Relaxed surfaces of V2W4O17 (P1)

Miller indices refer to the conventional cell with roughly a = 5.2 Å, b = 5.4 Å, c = 12.0 Å, alpha = 86.9°, beta = 78.4°, gamma = 87.0°. A slab's termination, or an adsorbate's site, needn't be the most stable one. Unless it was free, the lattice is the bulk crystal's, which may come from another functional.

A (-212) slab (102 O, 12 V and 24 W atoms), relaxed in r2SCAN with the first 59 atoms held:
138
Lattice="12.1954 0 0 4.0291 13.42 0 0 0 28.4415" pbc="T T F"
O 12.142 9.259 11.677
V 9.034 3.98 11.829
O 12.963 6.666 11.774
W 8.249 7.433 11.966
W 4.009 11.743 12.097
O 3.977 7.902 12.196
O 8.295 5.425 12.298
O 4.918 5.475 12.376
O 10.356 7.252 12.371
O 0.873 2.111 12.714
O 3.348 0.595 12.781
O 7.253 0.629 12.793
V 2.431 2.2 12.882
W 11.917 7.907 12.883
O 5.536 12.168 12.871
O 11.969 11.535 12.98
O 10.159 3.559 13.056
W 7.633 12.229 13.128
O 2.993 3.834 13.418
O 3.712 10.21 13.445
O 15.112 12.779 13.382
O 9.353 12.222 13.516
O 13.858 8.467 13.554
O 7.26 10.359 13.681
V 4.152 5.08 13.833
O 8.081 7.766 13.778
W 3.367 8.533 13.97
W 11.322 12.843 14.101
O 11.29 9.002 14.2
O 3.413 6.525 14.302
O 12.232 6.575 14.38
O 5.474 8.353 14.375
O 8.186 3.211 14.718
O 2.371 1.729 14.797
O 10.661 1.695 14.785
V 9.745 3.3 14.886
W 7.035 9.007 14.887
O 12.849 13.268 14.874
O 7.087 12.635 14.984
O 5.277 4.659 15.06
W 14.947 13.329 15.132
O 6.2 0.459 15.386
O 10.307 4.934 15.422
O 11.026 11.31 15.449
O 4.471 13.322 15.52
O 8.976 9.567 15.558
O 14.573 11.459 15.685
V 11.465 6.18 15.837
O 3.199 8.866 15.782
W 10.681 9.633 15.974
W 2.411 0.523 16.105
O 6.408 10.102 16.204
O 10.727 7.625 16.306
O 7.35 7.675 16.384
O 12.787 9.453 16.379
O 3.304 4.311 16.722
O 5.779 2.796 16.789
O 9.685 2.829 16.801
O 3.938 0.948 16.878
O 5.61 9.463 7.399
O 9.85 7.336 7.726
O 10.104 4.413 7.834
O 8.702 4.763 7.951
O 11.2 0.201 8.308
O 3.511 2.94 8.582
O 9.042 10.939 8.631
O 4.932 11.683 8.74
W 9.781 6.053 8.829
O 13.751 7.361 8.962
W 5.401 9.853 9.032
O 1.399 1.29 9.059
V 4.344 13.325 9.112
O 12.75 10.572 9.337
O 11.561 6.049 9.493
V 2.3 2.768 9.556
O 1.342 4.28 9.553
O 4.619 8.24 9.607
O 7.02 9.819 9.732
O 5.784 5.754 9.899
W 13.332 6.111 10.025
O 8.783 6.817 10.209
W 8.855 10.675 10.293
O 5.996 0.919 10.382
O 3.089 5.964 10.436
O 9.894 4.395 10.54
O 12.406 12.971 10.664
W 4.681 6.734 10.771
O 16.093 13.094 10.839
O 10.482 11.12 10.855
W 12.581 11.07 10.947
V 7.429 0.992 11.025
O 4.605 10.531 10.96
O 2.952 2.518 11.175
O 8.019 2.621 11.181
O 7.811 11.891 11.272
O 8.832 9.105 11.388
O 14.277 11.138 11.518
O 6.557 7.556 11.587
V 4.85 4.581 16.829
W 14.405 10.021 16.824
O 10.485 0.321 17.111
W 6.005 1.066 17.121
O 12.553 5.783 17.185
O 5.066 6.316 17.181
O 1.287 1.652 17.478
O 6.081 12.489 17.529
O 4.025 10.755 17.624
O 7.795 1.121 17.695
V 6.389 7.343 17.794
W 5.807 10.698 17.781
O 10.419 9.889 17.888
O 9.615 12.736 17.897
W 9.702 1.573 18.033
O 13.496 11.443 18.005
O 14.517 9.023 18.43
O 7.738 10.739 18.385
O 5.849 8.942 18.51
O 5.146 4.327 18.785
O 7.27 6.518 18.806
W 9.418 11.156 18.845
O 11.114 2.288 18.933
V 12.27 5.786 18.955
O 5.521 1.53 19.1
W 0.926 2.347 19.114
O 10.715 5.787 19.165
O 2.8 2.692 19.467
O 12.866 4.183 19.517
O 11.316 11.886 19.591
W 13.044 11.906 19.622
O 9.537 0.222 19.706
W 4.595 2.932 19.742
O 12.917 7.235 19.798
V 14.012 8.633 20.068
O 0.849 1.153 20.319
O 9.226 10.989 20.532
O 13.598 10.474 20.615
O 3.071 8.187 20.893
O 4.979 3.174 21.383
